Relaxed structures from a DFT study of NO on Se's site in free-standing monolayer 2H-WSe2

They can include metastable forms and reference structures, such as a clean host or a free molecule. Learned potentials proposed many of the starting structures, and made any amorphous part.

A slab (NOSe71W36, charge -1), relaxed in HSE06:
109
Lattice="19.7233 0 0 -9.8616 17.0809 0 0 0 19" pbc="T T F"
Se 0.001 1.897 7.409
Se 3.299 1.897 7.566
Se 6.577 1.897 7.63
Se 9.862 1.898 7.647
Se 13.147 1.897 7.628
Se 16.426 1.897 7.564
Se 4.932 4.745 7.623
Se 8.219 4.744 7.647
Se 11.505 4.744 7.646
Se 14.792 4.745 7.622
Se -1.647 4.755 7.564
Se 1.649 4.755 7.566
Se -3.287 7.593 7.63
Se 0.001 7.602 7.613
Se 3.288 7.593 7.63
Se 6.575 7.592 7.647
Se 13.15 7.593 7.647
Se -4.931 10.438 7.648
Se -1.644 10.441 7.641
Se 1.645 10.441 7.641
Se 4.932 10.438 7.647
Se 8.218 10.438 7.647
Se 11.507 10.438 7.647
Se -6.572 13.284 7.63
Se -3.285 13.283 7.642
Se 0 13.285 7.646
Se 3.285 13.283 7.641
Se 6.573 13.283 7.629
Se 9.862 13.284 7.623
Se -8.21 16.123 7.566
Se -4.921 16.127 7.614
Se -1.641 16.13 7.641
Se 1.641 16.13 7.64
Se 4.922 16.126 7.612
Se 8.212 16.122 7.565
Se 9.862 7.591 7.653
W 3.271 0.01 9.24
W 16.453 0.009 9.238
W 0.001 0.091 9.164
W -1.564 2.801 9.163
W 1.566 2.801 9.165
W 0 5.674 9.239
W 6.567 0.001 9.29
W 9.862 -0.001 9.304
W 13.157 0.001 9.288
W 4.906 2.839 9.268
W 8.211 2.844 9.303
W 11.514 2.844 9.302
W 14.818 2.839 9.266
W -3.267 5.675 9.267
W 3.268 5.676 9.268
W 6.567 5.689 9.3
W 9.862 5.691 9.31
W 13.158 5.689 9.299
W -4.923 8.535 9.303
W -1.64 8.533 9.29
W 1.641 8.533 9.29
W 4.925 8.535 9.304
W 8.217 8.542 9.31
W 11.508 8.542 9.31
W -6.575 11.396 9.304
W -3.286 11.387 9.305
W 0.001 11.385 9.304
W 3.287 11.387 9.305
W 6.576 11.395 9.303
W 9.862 11.397 9.3
W -4.935 14.241 9.29
W -1.645 14.235 9.304
W 1.646 14.235 9.304
W 4.936 14.24 9.289
W -8.223 14.26 9.268
W 8.224 14.26 9.268
N 0 1.898 10.305
Se 3.183 1.907 10.889
Se 6.54 1.899 10.949
Se 13.185 1.898 10.947
Se 16.541 1.906 10.887
Se -1.598 4.649 10.888
Se 1.599 4.65 10.888
Se 4.9 4.726 10.938
Se 14.825 4.725 10.937
Se 0.001 7.548 10.933
Se -3.27 7.559 10.948
Se 3.271 7.56 10.949
Se -6.592 13.315 10.949
Se 6.593 13.315 10.948
Se 9.862 13.322 10.938
Se -8.277 16.219 10.888
Se -4.967 16.153 10.934
Se 4.968 16.153 10.932
Se 8.278 16.218 10.887
Se 9.863 1.898 10.963
Se 8.208 4.74 10.965
Se 11.517 4.74 10.964
Se 6.566 7.584 10.965
Se 9.862 7.591 10.97
Se 13.159 7.584 10.964
Se -4.931 10.438 10.964
Se -1.642 10.426 10.961
Se 1.643 10.426 10.96
Se 4.932 10.438 10.964
Se 8.22 10.45 10.965
Se 11.504 10.449 10.965
Se -3.297 13.292 10.961
Se 0.001 13.285 10.965
Se 3.298 13.292 10.96
Se -1.654 16.137 10.96
Se 1.655 16.137 10.96
O -0.005 1.9 11.591

A slab (NOSe71W36, charge -2, net moment 1 μB), relaxed in r2SCAN+rVV10:
109
Lattice="19.7951 0 0 -9.8975 17.143 0 0 0 19" pbc="T T F"
Se 0.001 1.95 7.581
Se 3.301 1.884 7.723
Se 16.495 1.884 7.723
Se -1.666 4.827 7.67
Se 1.667 4.827 7.67
Se -3.308 7.648 7.737
Se 3.309 7.648 7.737
Se 0.001 7.674 7.713
Se 6.585 1.901 7.787
Se 9.898 1.902 7.789
Se 13.212 1.901 7.787
Se 8.248 4.748 7.782
Se 11.548 4.748 7.782
Se 4.951 4.754 7.756
Se 14.845 4.754 7.756
Se 6.599 7.611 7.764
Se 9.898 7.604 7.775
Se 13.197 7.611 7.764
Se -4.953 10.486 7.77
Se -1.653 10.511 7.757
Se 1.655 10.511 7.757
Se 4.954 10.486 7.77
Se 8.242 10.457 7.781
Se 11.554 10.457 7.781
Se -6.599 13.336 7.763
Se 6.6 13.336 7.763
Se 9.898 13.279 7.769
Se -3.311 13.355 7.783
Se 0.001 13.361 7.778
Se 3.312 13.355 7.784
Se -4.99 16.194 7.794
Se -1.661 16.204 7.791
Se 1.662 16.204 7.791
Se 4.991 16.194 7.794
Se -8.366 16.203 7.898
Se 8.367 16.203 7.898
W -1.623 2.913 9.296
W 1.624 2.913 9.297
W 0 5.749 9.344
W 6.573 0.003 9.45
W 13.223 0.003 9.45
W 8.24 2.849 9.448
W 11.557 2.849 9.448
W 4.904 2.851 9.422
W 14.892 2.851 9.422
W -3.285 5.736 9.386
W 3.286 5.737 9.386
W 6.588 5.712 9.428
W 9.898 5.706 9.441
W 13.208 5.712 9.428
W 8.242 8.548 9.435
W 11.555 8.548 9.435
W -4.946 8.569 9.42
W -1.649 8.588 9.398
W 1.65 8.588 9.398
W 4.948 8.569 9.42
W -6.591 11.439 9.438
W -3.302 11.442 9.431
W 0.001 11.448 9.425
W 3.303 11.442 9.431
W 6.592 11.439 9.438
W 9.898 11.4 9.441
W -1.657 14.295 9.445
W 1.658 14.295 9.445
W 3.267 0.022 9.455
W 9.898 0.007 9.452
W 16.529 0.022 9.456
W 8.262 14.169 9.459
W 11.534 14.169 9.459
W -4.97 14.285 9.451
W 4.972 14.285 9.451
W 0 0.299 9.582
N 0.001 2.163 10.308
Se -1.61 4.761 11.015
Se 1.611 4.762 11.015
Se 0.001 7.62 11.043
Se 3.182 1.946 11.065
Se 6.556 1.915 11.099
Se 9.898 1.907 11.112
Se 13.24 1.915 11.099
Se 16.615 1.946 11.065
Se 4.912 4.765 11.07
Se 8.235 4.76 11.099
Se 11.561 4.76 11.099
Se 14.884 4.765 11.07
Se -3.282 7.621 11.067
Se 3.284 7.621 11.067
Se 6.583 7.609 11.093
Se 9.898 7.608 11.1
Se 13.213 7.609 11.093
Se -4.943 10.469 11.09
Se -1.647 10.479 11.079
Se 1.648 10.479 11.079
Se 4.944 10.469 11.09
Se 8.238 10.45 11.097
Se 11.558 10.45 11.097
Se -6.59 13.315 11.135
Se -3.306 13.338 11.103
Se 0.001 13.34 11.1
Se 3.307 13.338 11.103
Se 6.592 13.314 11.135
Se 9.898 13.262 11.133
Se -8.289 16.139 11.088
Se 8.289 16.139 11.088
Se -4.986 16.202 11.112
Se -1.662 16.199 11.108
Se 1.663 16.199 11.108
Se 4.987 16.202 11.112
O -0.001 1.382 11.419

A slab (NOSe71W36, charge -2, net moment 1 μB), relaxed in r2SCAN+rVV10:
109
Lattice="19.7951 0 0 -9.8975 17.143 0 0 0 19" pbc="T T F"
Se 0.001 1.904 7.401
Se 3.311 1.904 7.56
Se 6.601 1.904 7.626
Se 9.898 1.906 7.647
Se 13.196 1.904 7.628
Se 16.487 1.905 7.562
Se -1.655 4.77 7.561
Se 1.656 4.772 7.56
Se 4.949 4.762 7.622
Se 8.249 4.761 7.649
Se 11.548 4.761 7.648
Se 14.846 4.762 7.623
Se -3.299 7.62 7.628
Se 0 7.628 7.611
Se 3.3 7.621 7.628
Se 6.599 7.621 7.647
Se 13.198 7.62 7.648
Se -4.95 10.476 7.647
Se -1.65 10.478 7.642
Se 1.651 10.479 7.64
Se 4.95 10.476 7.649
Se 8.247 10.475 7.647
Se 11.549 10.476 7.648
Se -6.597 13.331 7.627
Se -3.296 13.332 7.641
Se 0 13.334 7.645
Se 3.297 13.331 7.64
Se 6.597 13.332 7.628
Se 9.898 13.334 7.623
Se -8.242 16.181 7.559
Se -4.941 16.186 7.613
Se -1.647 16.189 7.641
Se 1.648 16.19 7.642
Se 4.941 16.186 7.612
Se 8.242 16.18 7.56
Se 9.898 7.619 7.653
W 3.277 0.013 9.236
W 16.517 0.012 9.236
W 0.001 0.091 9.159
W -1.568 2.81 9.162
W 1.572 2.811 9.159
W 0.001 5.691 9.236
W 6.591 0.004 9.289
W 9.897 0 9.306
W 13.208 0.003 9.29
W 4.923 2.845 9.267
W 14.874 2.846 9.268
W 8.238 2.852 9.304
W 11.557 2.852 9.304
W -3.275 5.696 9.267
W 3.276 5.696 9.266
W 6.588 5.711 9.3
W 9.899 5.713 9.312
W 13.206 5.71 9.301
W -4.939 8.565 9.304
W -1.646 8.561 9.289
W 1.647 8.562 9.289
W 4.942 8.563 9.304
W 8.247 8.572 9.312
W 11.549 8.571 9.312
W -6.599 11.44 9.304
W -3.299 11.43 9.305
W 0.001 11.427 9.304
W 3.298 11.43 9.305
W 6.603 11.439 9.304
W 9.896 11.439 9.3
W -8.25 14.315 9.267
W -4.956 14.29 9.289
W -1.65 14.286 9.304
W 1.651 14.285 9.304
W 4.956 14.293 9.289
W 8.251 14.315 9.266
N 0.002 1.904 10.306
Se 3.192 1.914 10.887
Se 16.604 1.913 10.888
Se -1.603 4.664 10.888
Se 1.604 4.664 10.887
Se 4.914 4.742 10.937
Se 14.881 4.743 10.938
Se 0 7.573 10.932
Se 3.281 7.586 10.95
Se 9.898 13.374 10.936
Se -4.989 16.214 10.93
Se 4.989 16.214 10.932
Se -8.309 16.279 10.887
Se 8.31 16.279 10.887
Se 6.562 1.905 10.951
Se 9.897 1.906 10.965
Se 13.234 1.905 10.951
Se 8.236 4.757 10.965
Se 11.559 4.756 10.966
Se -3.28 7.587 10.95
Se 6.59 7.612 10.967
Se 9.898 7.619 10.974
Se 13.207 7.612 10.967
Se -4.949 10.477 10.965
Se -1.648 10.462 10.96
Se 1.649 10.462 10.961
Se 4.949 10.476 10.963
Se 8.25 10.487 10.968
Se 11.546 10.489 10.966
Se -3.309 13.341 10.961
Se 0 13.333 10.966
Se 3.311 13.341 10.962
Se -6.617 13.365 10.951
Se 6.618 13.365 10.95
Se -1.662 16.196 10.961
Se 1.663 16.196 10.96
O 0.002 1.904 11.599

A slab (NOSe71W36, charge +1), relaxed in HSE06:
109
Lattice="19.7233 0 0 -9.8616 17.0809 0 0 0 19" pbc="T T F"
Se -0.011 1.904 7.455
Se 16.428 1.917 7.549
Se 1.648 4.76 7.526
Se 8.208 16.12 7.526
Se 3.283 1.896 7.576
Se 6.573 1.9 7.602
Se 9.86 1.901 7.609
Se 13.143 1.905 7.598
Se -1.664 4.741 7.552
Se 4.938 4.747 7.584
Se 8.221 4.745 7.61
Se 11.503 4.747 7.611
Se 14.786 4.748 7.598
Se -3.296 7.593 7.598
Se -0.007 7.596 7.585
Se 3.29 7.591 7.596
Se 6.578 7.594 7.603
Se 9.863 7.591 7.61
Se 13.146 7.592 7.611
Se -4.934 10.438 7.609
Se -1.65 10.441 7.604
Se 1.642 10.442 7.596
Se 4.931 10.438 7.6
Se 8.218 10.434 7.603
Se 11.506 10.436 7.611
Se -6.577 13.285 7.603
Se -3.292 13.287 7.611
Se -0.004 13.287 7.604
Se 3.283 13.284 7.595
Se 6.577 13.283 7.596
Se 9.863 13.278 7.585
Se -8.221 16.137 7.578
Se -4.922 16.126 7.585
Se -1.648 16.135 7.61
Se 1.638 16.135 7.603
Se 4.923 16.135 7.585
W 16.473 0.008 9.215
W 19.669 0.05 9.181
W -1.615 2.825 9.168
W 14.808 2.841 9.25
W 1.576 2.865 9.18
W 4.916 2.859 9.247
W 0.012 5.659 9.216
W 3.272 5.664 9.239
W 11.488 14.241 9.249
W 8.236 14.262 9.239
W -6.565 17.076 9.242
W 6.558 0.002 9.266
W 9.86 0.004 9.269
W 13.152 0.008 9.256
W 8.213 2.845 9.27
W 11.507 2.849 9.27
W -3.275 5.683 9.25
W 6.567 5.694 9.263
W 9.861 5.695 9.274
W 13.151 5.692 9.27
W -1.649 8.533 9.257
W 1.639 8.538 9.251
W 4.93 8.538 9.261
W 8.218 8.54 9.27
W 11.503 8.54 9.275
W 14.792 8.538 9.271
W -6.576 11.392 9.271
W -3.292 11.386 9.27
W -0.001 11.385 9.263
W 3.287 11.387 9.26
W 6.577 11.389 9.261
W 9.857 11.393 9.264
W -4.942 14.247 9.266
W -1.645 14.235 9.269
W 1.645 14.235 9.263
W 4.931 14.239 9.25
N 0.175 1.805 10.305
Se 3.218 1.912 10.879
Se 6.549 1.905 10.923
Se 9.86 1.899 10.933
Se 13.166 1.898 10.922
Se 16.505 1.897 10.876
Se -1.609 4.683 10.874
Se 1.612 4.694 10.899
Se 4.914 4.741 10.917
Se 8.21 4.745 10.93
Se 11.508 4.744 10.935
Se 14.809 4.735 10.918
Se -3.279 7.576 10.923
Se -0.001 7.556 10.898
Se 3.275 7.569 10.906
Se 6.568 7.59 10.928
Se 9.859 7.592 10.938
Se 13.151 7.589 10.935
Se -4.933 10.439 10.934
Se -1.642 10.43 10.925
Se 1.643 10.43 10.921
Se 4.93 10.439 10.923
Se 8.215 10.444 10.929
Se 11.501 10.445 10.931
Se -6.594 13.303 10.924
Se -3.295 13.289 10.929
Se 0.002 13.284 10.928
Se 3.294 13.29 10.921
Se 6.587 13.307 10.906
Se 9.856 13.301 10.918
Se -4.948 16.142 10.932
Se -1.651 16.137 10.928
Se 1.651 16.135 10.924
Se -8.266 16.186 10.879
Se 4.962 16.15 10.896
Se 8.244 16.185 10.9
O 0.093 1.846 11.545

A slab (NOSe71W36, net moment 1 μB), relaxed in HSE06:
109
Lattice="19.7233 0 0 -9.8616 17.0809 0 0 0 19" pbc="T T F"
Se -0.014 1.889 7.603
Se 13.132 1.897 7.747
Se 16.391 1.892 7.689
Se -1.63 4.76 7.738
Se 6.565 13.27 7.747
Se -8.198 16.135 7.738
Se 4.899 16.113 7.727
Se 8.191 16.096 7.689
Se 6.589 1.891 7.773
Se 9.86 1.898 7.774
Se 8.231 4.75 7.782
Se 4.949 4.755 7.793
Se 11.512 4.751 7.772
Se 14.796 4.754 7.762
Se -3.28 7.588 7.789
Se 0.008 7.573 7.793
Se 3.289 7.607 7.774
Se 6.585 7.6 7.782
Se 9.873 7.598 7.782
Se 13.158 7.598 7.783
Se -4.929 10.439 7.793
Se -1.647 10.43 7.791
Se 1.635 10.429 7.787
Se 4.93 10.437 7.774
Se 8.227 10.44 7.772
Se 11.516 10.443 7.783
Se -6.574 13.293 7.789
Se -3.296 13.285 7.791
Se -0.013 13.277 7.78
Se 3.271 13.272 7.762
Se 9.872 13.283 7.762
Se -4.943 16.148 7.793
Se -1.656 16.129 7.787
Se 1.624 16.124 7.762
Se 3.238 1.959 7.883
Se 1.672 4.671 7.883
W 19.679 0.013 9.32
W 18.069 2.802 9.319
W 9.861 -0.001 9.435
W 8.227 2.846 9.442
W 11.512 2.846 9.427
W 14.791 2.835 9.397
W -3.269 5.667 9.429
W 6.594 5.705 9.447
W 9.876 5.697 9.44
W 13.158 5.692 9.434
W 4.935 8.548 9.442
W 11.514 8.545 9.445
W 8.228 8.55 9.44
W -0.005 11.384 9.448
W 3.286 11.386 9.435
W 6.577 11.393 9.427
W 9.865 11.395 9.434
W -1.649 14.231 9.447
W 1.638 14.231 9.43
W 4.924 14.229 9.407
W 8.207 14.238 9.397
W -8.232 14.262 9.429
W 3.28 17.077 9.407
W 6.562 17.074 9.359
W 3.269 0.004 9.456
W 6.571 0.008 9.452
W 5.007 2.866 9.461
W -0.006 5.675 9.457
W 3.342 5.749 9.461
W -4.924 8.536 9.451
W -1.637 8.531 9.452
W 1.649 8.533 9.453
W -6.575 11.395 9.451
W -3.288 11.386 9.454
W -4.936 14.245 9.451
W 1.432 2.725 9.566
N -0.184 1.791 10.333
Se 16.466 1.876 11.028
Se 8.214 16.168 11.028
Se 3.328 1.922 11.091
Se 6.611 1.892 11.129
Se 9.878 1.897 11.096
Se 13.164 1.889 11.074
Se -1.626 4.642 11.072
Se 8.239 4.749 11.104
Se 11.52 4.739 11.096
Se 14.805 4.719 11.08
Se 1.685 4.768 11.092
Se 4.963 4.763 11.12
Se -3.277 7.561 11.103
Se 0.001 7.574 11.116
Se 3.301 7.625 11.13
Se 6.588 7.607 11.104
Se 9.87 7.596 11.103
Se 13.156 7.584 11.106
Se -4.932 10.437 11.113
Se -1.643 10.431 11.113
Se 1.645 10.441 11.104
Se 11.503 10.448 11.106
Se 4.939 10.452 11.096
Se 8.221 10.453 11.096
Se -6.596 13.309 11.103
Se -3.293 13.289 11.112
Se 0.002 13.286 11.103
Se 3.292 13.291 11.086
Se 6.574 13.302 11.074
Se 9.846 13.308 11.08
Se -4.945 16.141 11.115
Se -1.64 16.132 11.104
Se 1.651 16.132 11.086
Se 4.94 16.137 11.052
Se -8.297 16.198 11.072
O 0.515 2.195 11.397

A slab (NOSe71W36, charge +1), relaxed in rev-vdW-DF2:
109
Lattice="19.8263 0 0 -9.9132 17.1701 0 0 0 19" pbc="T T F"
Se 0.003 1.91 7.596
Se 13.206 1.912 7.747
Se 16.493 1.909 7.695
Se -1.648 4.79 7.734
Se 6.606 13.343 7.747
Se -8.24 16.21 7.733
Se 4.937 16.205 7.728
Se 8.247 16.191 7.695
Se 6.621 1.897 7.779
Se 9.913 1.909 7.77
Se 4.945 4.763 7.789
Se 8.259 4.772 7.779
Se 11.564 4.775 7.768
Se 14.868 4.781 7.758
Se -3.307 7.631 7.779
Se -0.003 7.64 7.776
Se 3.301 7.647 7.778
Se 6.61 7.628 7.779
Se 9.915 7.632 7.777
Se 13.218 7.635 7.776
Se -4.96 10.491 7.783
Se -1.659 10.492 7.779
Se 1.646 10.494 7.776
Se 4.957 10.492 7.769
Se 8.265 10.488 7.768
Se 11.569 10.491 7.776
Se -3.309 13.349 7.779
Se 3.296 13.347 7.758
Se 9.922 13.347 7.757
Se -6.61 13.353 7.779
Se -0.008 13.35 7.772
Se -4.95 16.209 7.776
Se -1.655 16.211 7.777
Se 1.642 16.213 7.759
Se 3.276 1.925 7.855
Se 1.653 4.736 7.855
W 19.802 0.023 9.346
W 18.183 2.828 9.346
W 13.219 0.001 9.427
W 16.522 0 9.383
W 11.57 2.863 9.446
W 14.874 2.859 9.418
W -3.292 5.703 9.445
W 9.913 11.449 9.45
W 6.613 11.45 9.445
W -8.272 14.329 9.444
W 1.652 14.308 9.445
W 4.958 14.309 9.426
W 8.261 14.313 9.417
W 9.915 0 9.451
W 1.508 2.779 9.546
W 4.997 2.855 9.475
W 8.267 2.862 9.459
W -0.022 5.734 9.46
W 6.603 5.72 9.465
W 9.915 5.723 9.457
W 13.219 5.722 9.45
W 3.319 5.762 9.475
W -1.656 8.584 9.461
W 1.647 8.589 9.463
W 4.96 8.59 9.459
W 8.262 8.587 9.457
W 11.566 8.585 9.46
W 14.869 8.58 9.463
W -3.309 11.444 9.463
W -0.005 11.447 9.458
W 3.305 11.449 9.45
W 13.213 11.449 9.463
W -4.959 14.306 9.461
W -1.655 14.304 9.458
W -6.611 17.146 9.461
W -3.303 17.164 9.464
N -0.163 1.812 10.362
Se 3.345 1.885 11.114
Se 9.928 1.907 11.134
Se 13.236 1.903 11.114
Se 16.561 1.896 11.07
Se -1.636 4.686 11.11
Se 1.653 4.816 11.113
Se 8.267 4.771 11.142
Se 11.572 4.765 11.135
Se 14.877 4.75 11.119
Se -3.302 7.607 11.137
Se -0.011 7.638 11.148
Se 6.612 7.636 11.141
Se 9.914 7.632 11.141
Se 13.218 7.624 11.141
Se -4.962 10.49 11.145
Se -1.656 10.492 11.144
Se 1.652 10.504 11.139
Se 4.963 10.506 11.133
Se 8.261 10.501 11.134
Se 11.559 10.496 11.141
Se -6.628 13.368 11.136
Se -3.307 13.352 11.144
Se 0.004 13.357 11.136
Se 3.313 13.364 11.122
Se 6.614 13.372 11.113
Se 9.9 13.37 11.119
Se -4.957 16.203 11.149
Se -1.643 16.211 11.139
Se 1.665 16.219 11.123
Se 4.974 16.226 11.094
Se -8.326 16.272 11.11
Se 8.271 16.255 11.069
Se 6.642 1.894 11.154
Se 4.956 4.769 11.158
Se 3.309 7.667 11.154
O 0.571 2.237 11.404

A slab (NOSe71W36, net moment 1 μB), relaxed in rev-vdW-DF2:
109
Lattice="19.8263 0 0 -9.9132 17.1701 0 0 0 19" pbc="T T F"
Se 0.077 1.952 7.672
Se 3.341 1.918 7.874
Se 6.622 1.912 7.931
Se 9.909 1.913 7.948
Se 13.197 1.912 7.94
Se 16.441 1.982 7.891
Se -1.658 4.799 7.86
Se 1.68 4.795 7.874
Se 4.976 4.781 7.927
Se 14.857 4.798 7.943
Se -3.307 7.635 7.949
Se 0.005 7.648 7.92
Se 3.315 7.64 7.93
Se -1.655 10.495 7.945
Se 1.651 10.495 7.939
Se 4.959 10.486 7.948
Se -6.607 13.35 7.949
Se 3.297 13.342 7.943
Se 6.602 13.334 7.94
Se 9.932 13.329 7.944
Se -3.303 13.351 7.945
Se -0.004 13.352 7.942
Se 8.285 16.109 7.892
Se -8.238 16.196 7.86
Se -4.939 16.211 7.92
Se -1.65 16.214 7.939
Se 1.638 16.215 7.943
Se 4.907 16.187 7.869
Se 8.27 4.776 7.953
Se 11.565 4.777 7.961
Se 6.619 7.636 7.953
Se 9.918 7.634 7.965
Se 13.216 7.641 7.96
Se -4.956 10.493 7.958
Se 8.268 10.488 7.961
Se 11.574 10.487 7.96
W 0.102 0.066 9.536
W 1.631 2.849 9.491
W -1.544 2.917 9.536
W 3.294 0.006 9.569
W 6.609 0.006 9.612
W 9.904 0.004 9.625
N 18.15 0.94 9.551
W 4.955 2.865 9.596
W 8.256 2.864 9.629
W 11.559 2.861 9.633
W 14.832 2.895 9.614
W -3.275 5.71 9.614
W 0 5.711 9.568
W 3.307 5.72 9.596
W 6.612 5.725 9.627
W 9.914 5.726 9.643
W 13.219 5.737 9.64
W -4.953 8.586 9.64
W -1.645 8.582 9.619
W 1.658 8.582 9.612
W 4.957 8.579 9.628
W 8.264 8.584 9.643
W 11.57 8.587 9.648
W -6.606 11.449 9.64
W -3.301 11.448 9.632
W 0 11.444 9.624
W 3.303 11.437 9.625
W 6.604 11.441 9.633
W 9.926 11.441 9.64
W -8.258 14.341 9.614
W -4.955 14.316 9.619
W -1.654 14.309 9.625
W 1.647 14.305 9.622
W 4.949 14.321 9.613
W 8.271 14.258 9.615
W 6.504 17.11 9.575
W 3.311 17.157 9.613
O 0.146 1.992 10.548
Se 3.24 1.923 11.236
Se 1.633 4.705 11.236
Se 6.587 1.91 11.296
Se 9.905 1.906 11.312
Se 13.219 1.9 11.302
Se 16.507 1.956 11.28
Se -1.597 4.732 11.294
Se 4.943 4.762 11.288
Se 8.255 4.767 11.316
Se 11.569 4.768 11.319
Se 14.887 4.781 11.305
Se -3.285 7.615 11.303
Se 0.011 7.602 11.279
Se 3.296 7.611 11.296
Se 6.604 7.626 11.316
Se 9.914 7.631 11.327
Se 13.226 7.636 11.328
Se -4.949 10.497 11.319
Se -1.646 10.485 11.307
Se 1.65 10.482 11.303
Se 4.951 10.486 11.312
Se 8.262 10.497 11.319
Se 11.574 10.497 11.328
Se -6.613 13.379 11.303
Se -3.308 13.363 11.307
Se -0.002 13.353 11.306
Se 3.304 13.351 11.298
Se 6.603 13.359 11.302
Se 9.932 13.363 11.306
Se -4.975 16.24 11.279
Se -1.662 16.219 11.303
Se 1.649 16.217 11.298
Se 4.938 16.205 11.328
Se 8.295 16.179 11.28
Se -8.266 16.283 11.294

A slab (NOSe71W36, charge -1), relaxed in rev-vdW-DF2:
109
Lattice="19.8263 0 0 -9.9132 17.1701 0 0 0 19" pbc="T T F"
Se 0.001 1.907 7.386
Se 3.316 1.908 7.538
Se 16.511 1.908 7.537
Se -1.658 4.779 7.537
Se 1.658 4.779 7.538
Se -8.255 16.206 7.538
Se 8.256 16.206 7.537
Se 6.611 1.907 7.601
Se 9.913 1.908 7.619
Se 13.216 1.907 7.6
Se 4.956 4.769 7.597
Se 8.261 4.769 7.619
Se 11.565 4.769 7.618
Se 14.871 4.769 7.596
Se -3.304 7.634 7.601
Se 0.001 7.64 7.586
Se 3.305 7.633 7.601
Se 6.608 7.632 7.619
Se 9.913 7.631 7.625
Se 13.218 7.632 7.619
Se -4.957 10.493 7.619
Se -1.653 10.496 7.611
Se 1.653 10.495 7.611
Se 4.957 10.492 7.619
Se 8.26 10.493 7.619
Se 11.567 10.493 7.619
Se -6.606 13.353 7.601
Se -3.302 13.353 7.612
Se 0 13.355 7.615
Se 3.303 13.353 7.611
Se 6.607 13.353 7.601
Se 9.914 13.355 7.596
Se -4.949 16.212 7.586
Se -1.649 16.215 7.611
Se 1.65 16.215 7.611
Se 4.95 16.212 7.585
W 3.286 0.011 9.231
W 16.542 0.011 9.23
W 0 0.088 9.159
W -1.575 2.818 9.158
W 1.577 2.817 9.159
W 0 5.701 9.231
W 6.602 0.001 9.281
W 9.914 -0.002 9.295
W 13.225 0.001 9.28
W 4.932 2.851 9.261
W 8.252 2.858 9.295
W 11.575 2.858 9.294
W 14.895 2.851 9.259
W -3.282 5.707 9.26
W 3.282 5.707 9.261
W 6.6 5.718 9.292
W 9.913 5.72 9.302
W 13.226 5.719 9.291
W -4.949 8.579 9.295
W -1.649 8.578 9.28
W 1.65 8.578 9.281
W 4.949 8.579 9.295
W 8.259 8.587 9.302
W 11.568 8.587 9.302
W -3.303 11.448 9.295
W 0 11.445 9.294
W 3.303 11.448 9.295
W -6.61 11.456 9.295
W 6.61 11.456 9.295
W 9.913 11.457 9.292
W -8.263 14.335 9.261
W -4.961 14.314 9.281
W -1.654 14.31 9.294
W 1.654 14.309 9.293
W 4.962 14.314 9.28
W 8.264 14.336 9.26
N 0 1.908 10.316
Se 3.201 1.916 10.902
Se 16.627 1.917 10.901
Se -1.608 4.675 10.901
Se 1.607 4.675 10.902
Se 4.924 4.751 10.949
Se 14.903 4.75 10.948
Se 0 7.588 10.943
Se 9.913 13.392 10.949
Se -4.994 16.238 10.943
Se 4.995 16.238 10.942
Se -8.32 16.302 10.902
Se 8.321 16.302 10.901
Se 6.575 1.907 10.961
Se 9.914 1.907 10.973
Se 13.253 1.907 10.96
Se 8.251 4.765 10.976
Se 11.576 4.764 10.976
Se -3.286 7.601 10.96
Se 3.287 7.601 10.961
Se 6.599 7.624 10.976
Se 9.914 7.631 10.982
Se 13.228 7.624 10.976
Se -4.956 10.493 10.974
Se -1.65 10.481 10.971
Se 1.651 10.481 10.97
Se 4.956 10.493 10.974
Se 8.262 10.505 10.976
Se 11.564 10.505 10.976
Se -6.625 13.385 10.961
Se -3.313 13.362 10.971
Se 0.001 13.355 10.973
Se 3.314 13.362 10.97
Se 6.626 13.385 10.961
Se -1.663 16.221 10.971
Se 1.664 16.221 10.97
O -0.003 1.908 11.614
